Relaxed structures: In0.625Ga0.375As/GaAs0.375Sb0.625 on InP(110)

Each layer is strained to the substrate's lattice, and an alloy is one quasirandom cell.

A superlattice of the two layers (As44Ga44In20Sb20), relaxed in r2SCAN:
128
Lattice="8.3226 0 0 0 11.77 0 0 0 33.7231" pbc="T T T"
As 2.179 4.374 0.982
As 6.143 4.38 0.958
As 2.081 10.168 0.97
As 6.242 10.169 1.025
In 0.006 5.827 1.132
Ga 4.153 5.807 1.114
In 0.003 11.724 1.062
In 4.159 11.724 1.109
As 8.317 1.414 3.219
In 2.119 2.919 3.185
In 6.2 2.935 3.17
As 4.163 7.108 3.199
In 2.123 8.72 3.167
In 6.198 8.725 3.208
As 8.321 7.239 3.318
As 4.165 1.298 3.362
As 2.077 4.543 5.27
As 6.244 4.548 5.26
Ga 0.001 5.901 5.345
Ga 4.159 5.881 5.332
In -0.001 11.648 5.338
As 2.184 10.184 5.359
As 6.135 10.189 5.388
Ga 4.159 11.639 5.368
As 4.158 1.335 7.315
In 2.117 2.945 7.335
In 6.203 2.94 7.317
As 8.321 7.386 7.31
Ga 2.113 8.714 7.341
As 0 1.453 7.404
As 4.158 7.28 7.396
Ga 6.204 8.712 7.358
As 2.079 10.093 9.379
As 6.242 10.094 9.39
As 2.188 4.411 9.492
As 6.133 4.415 9.465
In 0 5.863 9.475
Ga 4.159 5.852 9.454
In 0 11.664 9.485
In 4.16 11.659 9.503
As 8.32 1.394 11.636
In 6.201 2.927 11.628
As 4.163 7.118 11.571
In 2.118 8.714 11.601
In 6.203 8.721 11.612
In 2.121 2.919 11.66
As 8.321 7.228 11.713
As 4.165 1.272 11.761
As 2.081 4.535 13.737
As 6.244 4.54 13.702
Ga 0.005 5.89 13.745
Ga 4.158 5.879 13.699
As 2.178 10.191 13.767
As 6.145 10.189 13.783
Ga 4.156 11.636 13.802
In 0.005 11.652 13.782
In 6.22 2.902 15.728
As 0.018 7.347 15.743
As 4.146 7.314 15.734
Ga 2.1 8.739 15.744
As 4.145 1.344 15.764
In 2.104 2.967 15.826
Ga 6.225 8.719 15.753
As 0.017 1.427 15.877
Ga 0.106 5.93 17.774
Ga 4.057 5.931 17.786
Ga 0.003 0.146 17.944
Ga 4.159 0.142 17.899
Sb 2.08 10.335 17.89
Sb 6.243 10.337 17.858
As 2.087 4.474 17.973
Sb 6.238 4.483 17.986
As 4.132 1.568 19.945
As 0.031 1.569 19.98
Ga 2.082 3.014 20.011
Sb 0.045 7.362 19.963
Sb 4.118 7.371 19.97
Ga 6.245 8.837 19.979
Ga 6.242 2.914 20.104
Ga 2.079 8.968 20.119
Ga 4.064 0.108 21.95
Ga 0.1 0.11 21.976
Ga 0.003 5.763 22.027
Ga 4.159 5.768 22.035
Sb 6.244 10.408 22.045
As 2.082 4.409 22.077
As 6.241 4.404 22.073
As 2.081 10.434 22.064
Sb 4.132 1.569 24.145
Ga 6.24 3.067 24.11
Sb 0.035 7.367 24.123
Sb 4.127 7.364 24.141
Ga 2.083 9.004 24.083
Sb 0.03 1.575 24.162
Ga 2.084 3.155 24.204
Ga 6.241 8.898 24.192
As 2.083 4.425 26.329
Sb 6.242 4.443 26.343
Ga 0.119 5.886 26.29
Ga 4.044 5.891 26.32
Sb 2.08 10.402 26.346
Sb 6.242 10.402 26.349
Ga 0.004 0.197 26.396
Ga 4.158 0.197 26.387
As 0.029 1.59 28.426
As 4.133 1.594 28.416
Ga 2.081 3.014 28.41
Sb 0.043 7.364 28.43
Ga 6.246 8.843 28.438
Ga 6.243 2.93 28.524
Sb 4.119 7.373 28.465
Ga 2.077 8.974 28.556
Ga 0.095 0.117 30.402
Ga 4.067 0.107 30.378
As 2.085 4.427 30.476
As 6.238 4.423 30.507
Ga 0.001 5.776 30.493
Ga 4.16 5.786 30.534
As 2.084 10.435 30.523
Sb 6.239 10.412 30.514
Ga 2.098 8.977 32.549
Sb 0.017 1.613 32.556
Sb 4.145 1.564 32.553
Ga 2.103 3.145 32.581
Ga 6.22 3.112 32.576
Sb 0.02 7.399 32.56
Sb 4.142 7.336 32.67
Ga 6.226 8.897 32.667
